Relaxed point defects in Be2SnSiP4 (I-4)

Each is one defect in a periodic cell, named by the atoms that it adds and removes. Nearby atoms may have rearranged, and its site needn't be the most stable one. Unless it was free, the lattice is the bulk crystal's, which may come from another functional.

One interstitial Ni atom (Be12NiP24Si6Sn6, charge +2, atomic moments summing to 1.7 μB), loosely relaxed in HSE06:
49
Lattice="2.631 -7.893 -5.2694 2.631 7.893 -5.2694 7.893 -2.631 5.2694" pbc="T T T"
Be 5.368 -2.554 -7.843
P 3.821 -3.873 -6.67
P 3.869 1.431 -6.701
P 6.72 -1.44 -6.628
Be 2.712 2.567 -5.342
Be 2.658 7.85 -5.264
Sn 5.292 -5.303 -5.244
Be 7.882 -2.634 -5.246
Sn 5.271 0.007 -5.225
Sn 10.497 0.004 -5.223
P 3.782 -6.715 -3.864
P 12 -3.9 -3.889
P 6.749 -3.847 -3.862
P 3.8 -1.454 -3.868
P 3.888 3.796 -3.923
P 9.056 -1.463 -3.838
P 6.784 1.424 -3.85
Be 7.886 5.237 -2.652
Si 5.282 -7.879 -2.633
Be 2.654 -5.267 -2.643
Be 7.901 -5.266 -2.62
Si 5.273 -2.653 -2.632
Si 10.523 -2.678 -2.619
Be 2.687 -0.019 -2.618
Be 7.9 -0.041 -2.604
Si 5.276 2.569 -2.62
P 6.482 -6.417 -1.388
P 4.067 -4.122 -1.393
P 9.319 -4.122 -1.377
P 6.466 -1.17 -1.392
P 1.223 -1.136 -1.407
P 4.08 1.128 -1.374
P 9.318 1.177 -1.355
P 6.39 4.152 -1.447
P 9.24 -9.452 -1.315
Sn 7.777 2.697 -0.086
Be 5.279 -5.262 -0.003
Be 10.519 -5.246 -0.002
Sn 2.686 -2.58 -0.042
Sn 7.885 -2.633 -0.005
Be 5.289 -0.029 0.003
P 9.39 -6.475 1.405
P 6.434 -4.077 1.417
P 4.128 -1.194 1.417
P 6.439 1.17 1.424
Ni 9.459 1.266 1.434
P 9.359 -1.206 1.462
Si 7.931 -5.255 2.64
Si 7.79 -0.119 2.732

One interstitial Ni atom (Be12NiP24Si6Sn6, charge +1, atomic moments summing to 0.9 μB), loosely relaxed in HSE06:
49
Lattice="2.631 -7.893 -5.2694 2.631 7.893 -5.2694 7.893 -2.631 5.2694" pbc="T T T"
Be 5.252 -2.644 -7.877
Si 7.881 -0.011 -7.879
Be 5.248 2.605 -7.903
P 6.664 -1.477 -6.65
P 3.816 1.485 -6.654
P 3.827 -3.797 -6.649
Be 7.86 -2.645 -5.268
Sn 5.234 -0.003 -5.259
Sn 10.514 -0.026 -5.254
Be 7.892 2.608 -5.272
Sn 5.241 -5.277 -5.25
P 3.774 -6.729 -3.855
P 6.728 -3.851 -3.86
P 3.776 -1.451 -3.859
P 9.023 -1.451 -3.864
P 6.729 1.421 -3.868
P 11.96 -3.833 -3.829
P 3.804 3.814 -3.837
Be 7.824 -0.055 -2.661
Be 2.686 0.033 -2.662
Be 7.869 -5.277 -2.614
Si 5.258 -2.649 -2.632
Si 10.479 -2.619 -2.595
Si 5.278 2.605 -2.607
Be 7.905 5.25 -2.615
P 9.32 -9.394 -1.373
P 6.462 -6.438 -1.374
P 4.062 -4.144 -1.409
P 9.3 -4.12 -1.379
P 1.255 -1.157 -1.42
P 6.447 -1.177 -1.379
P 9.248 1.148 -1.41
P 4.058 1.154 -1.374
P 6.445 4.123 -1.397
Ni 10.517 2.632 -0.213
Be 10.515 -5.271 -0.002
Sn 2.737 -2.653 0.032
Sn 7.89 -2.633 0.017
Be 5.254 -0.02 0.005
Be 10.516 0.007 0.01
Be 10.511 5.232 0.015
Sn 7.764 2.631 0.054
P 9.374 -6.487 1.396
P 6.397 -4.066 1.398
P 4.129 -1.191 1.444
P 9.364 -1.189 1.413
P 6.374 1.153 1.451
Si 7.889 -5.273 2.573
Si 7.89 -0.016 2.666

One interstitial Ni atom (Be12NiP24Si6Sn6), loosely relaxed in HSE06:
49
Lattice="2.631 -7.893 -5.2694 2.631 7.893 -5.2694 7.893 -2.631 5.2694" pbc="T T T"
Be 5.249 -2.648 -7.898
Si 7.883 -0.013 -7.885
Be 5.247 2.609 -7.894
P 6.669 -1.483 -6.651
P 3.826 -3.797 -6.65
P 3.815 1.475 -6.65
Be 7.872 -2.648 -5.272
Sn 5.243 -0.003 -5.26
Be 7.891 2.614 -5.263
Sn 5.241 -5.285 -5.248
Sn 10.517 -0.013 -5.239
P 3.767 -6.723 -3.851
P 6.726 -3.851 -3.861
P 3.781 -1.45 -3.862
P 9.028 -1.454 -3.862
P 6.725 1.424 -3.864
P 3.781 3.819 -3.852
P 11.98 -3.845 -3.847
Be 2.679 0.023 -2.654
Be 7.835 -0.044 -2.651
Be 7.876 -5.281 -2.616
Si 5.251 -2.655 -2.623
Si 10.501 -2.64 -2.614
Si 5.261 2.629 -2.622
Si 10.517 2.624 -2.617
Be 7.899 5.251 -2.615
P 9.313 -9.385 -1.367
P 6.459 -6.436 -1.373
P 4.049 -4.134 -1.387
P 9.299 -4.118 -1.377
P 6.448 -1.182 -1.378
P 1.244 -1.115 -1.424
P 9.26 1.115 -1.407
P 4.064 1.159 -1.379
P 6.458 4.112 -1.388
Ni 10.532 2.646 -0.258
Be 10.508 -5.277 0.006
Sn 2.668 -2.631 0.014
Sn 7.881 -2.644 0.033
Be 5.253 -0.018 0.007
Be 10.503 0.008 -0.005
Sn 7.829 2.611 0.028
Be 10.522 5.225 -0.001
P 9.363 -6.474 1.423
P 6.403 -4.078 1.422
P 4.114 -1.202 1.43
P 9.365 -1.195 1.408
P 6.389 1.167 1.434
Si 7.886 -0.017 2.659

One interstitial Ni atom (Be12NiP24Si6Sn6, charge +4, atomic moments summing to 2.8 μB), loosely relaxed in HSE06:
49
Lattice="2.631 -7.893 -5.2694 2.631 7.893 -5.2694 7.893 -2.631 5.2694" pbc="T T T"
Be 5.263 0.015 -10.509
Be 5.278 -2.619 -7.901
Be 5.235 2.625 -7.901
P 3.893 -3.77 -6.663
P 6.676 -1.459 -6.689
P 3.826 1.5 -6.667
Sn 5.286 -5.285 -5.269
Be 7.87 -2.591 -5.293
Sn 5.254 0.008 -5.262
Be 7.892 2.602 -5.252
Sn 10.529 0.025 -5.237
Sn 5.272 5.253 -5.246
P 3.798 -6.677 -3.867
P 6.757 -3.804 -3.9
P 3.784 -1.44 -3.882
P 9.055 -1.409 -3.865
P 6.731 1.431 -3.875
P 3.779 3.82 -3.882
P 12.034 -3.785 -3.838
Si 5.211 -2.699 -2.689
Be 7.848 -0.009 -2.681
Si 5.261 -7.887 -2.633
Be 7.842 -5.182 -2.628
Si 10.518 -2.603 -2.613
Be 2.67 -0.066 -2.613
Si 5.256 2.628 -2.641
P 9.309 -9.385 -1.394
P 6.49 -6.399 -1.436
P 4.047 -4.16 -1.416
P 9.343 -4.147 -1.444
P 6.474 -1.223 -1.44
P 1.22 -1.131 -1.382
P 4.079 1.134 -1.414
P 9.313 1.202 -1.432
P 6.446 4.159 -1.436
Ni 7.892 0.005 -0.077
Be 10.529 -5.281 -0.034
Sn 7.903 -2.769 0.017
Be 5.25 -0.015 0.011
Be 10.51 -0.004 0.024
Sn 7.887 2.791 0.011
P 9.402 -6.445 1.4
P 6.392 -4.102 1.422
P 4.127 -1.2 1.4
P 9.337 -1.213 1.417
P 6.476 1.187 1.401
Si 7.935 -5.233 2.61
Be 5.268 -2.626 2.623
Si 7.913 0.01 2.734
